Relaxed point defects in KInO2 (R-3m)

Each is one defect in a periodic cell, named by the atoms that it adds and removes. Nearby atoms may have rearranged, and its site needn't be the most stable one. Unless it was free, the lattice is the bulk crystal's, which may come from another functional.

One In vacancy (In17K18O36, net moment 3 μB), relaxed in r2SCAN:
71
Lattice="-3.3099 -7.6438 6.1041 -8.2747 -0.9555 -6.1041 -8.2747 -10.5102 -12.2081" pbc="T T T"
O -14.899 -10.517 -16.395
In -14.894 -12.421 -15.26
O -13.241 -11.47 -14.126
K -13.186 -13.414 -12.263
K -18.203 -16.245 -12.206
K -11.6 -10.523 -12.208
K -8.328 -10.473 -12.154
K -13.248 -7.712 -12.16
O -14.709 -12.534 -10.358
O -16.552 -15.301 -10.302
O -13.228 -15.303 -10.295
O -11.569 -12.42 -10.285
O -13.231 -9.557 -10.289
O -9.937 -9.556 -10.276
O -11.584 -6.688 -10.299
In -16.554 -17.207 -9.161
In -14.89 -14.354 -9.165
In -11.587 -14.326 -9.156
In -13.231 -11.464 -9.153
In -9.933 -5.734 -9.171
In -9.921 -11.468 -9.136
In -11.581 -8.598 -9.141
In -8.279 -8.61 -9.14
O -14.892 -16.262 -8.024
O -11.596 -16.227 -8.017
O -13.245 -13.386 -8.02
O -9.926 -13.375 -8.012
O -11.568 -10.509 -8.01
O -8.272 -10.514 -8.008
O -6.626 -7.663 -8.017
O -9.93 -7.644 -8.013
O -8.283 -4.775 -8.024
K -8.266 -6.62 -6.152
K -6.585 -3.79 -6.174
K -13.262 -15.287 -6.101
K -11.644 -12.453 -6.15
K -13.18 -9.522 -6.059
K -11.562 -6.689 -6.107
K -9.914 -3.809 -6.104
K -8.276 -12.394 -6.039
K -9.884 -9.577 -6.029
K -6.655 -9.586 -6.035
O -10.112 -11.575 -4.254
O -11.597 -14.354 -4.185
O -13.256 -11.467 -4.198
O -11.579 -8.59 -4.188
O -8.27 -8.38 -4.247
O -9.932 -5.714 -4.184
O -6.614 -5.714 -4.191
O -8.273 -2.862 -4.187
O -4.967 -2.863 -4.2
In -9.94 -13.395 -3.063
In -11.593 -10.512 -3.055
In -4.96 -4.767 -3.068
In -3.318 -1.908 -3.072
In -9.934 -7.622 -3.043
In -6.61 -7.625 -3.041
In -8.27 -4.769 -3.047
O -8.279 -12.641 -1.857
O -8.272 -6.675 -1.906
O -4.952 -6.666 -1.919
O -6.615 -3.815 -1.918
O -3.303 -3.821 -1.932
O -10.115 -9.442 -1.85
O -6.437 -9.446 -1.85
K -6.665 -11.444 -0.075
K -8.273 -8.626 -0.065
K -6.621 -5.731 -0.002
O -6.624 -7.646 1.908
In -4.963 -6.695 3.052
O -4.98 -8.601 4.18
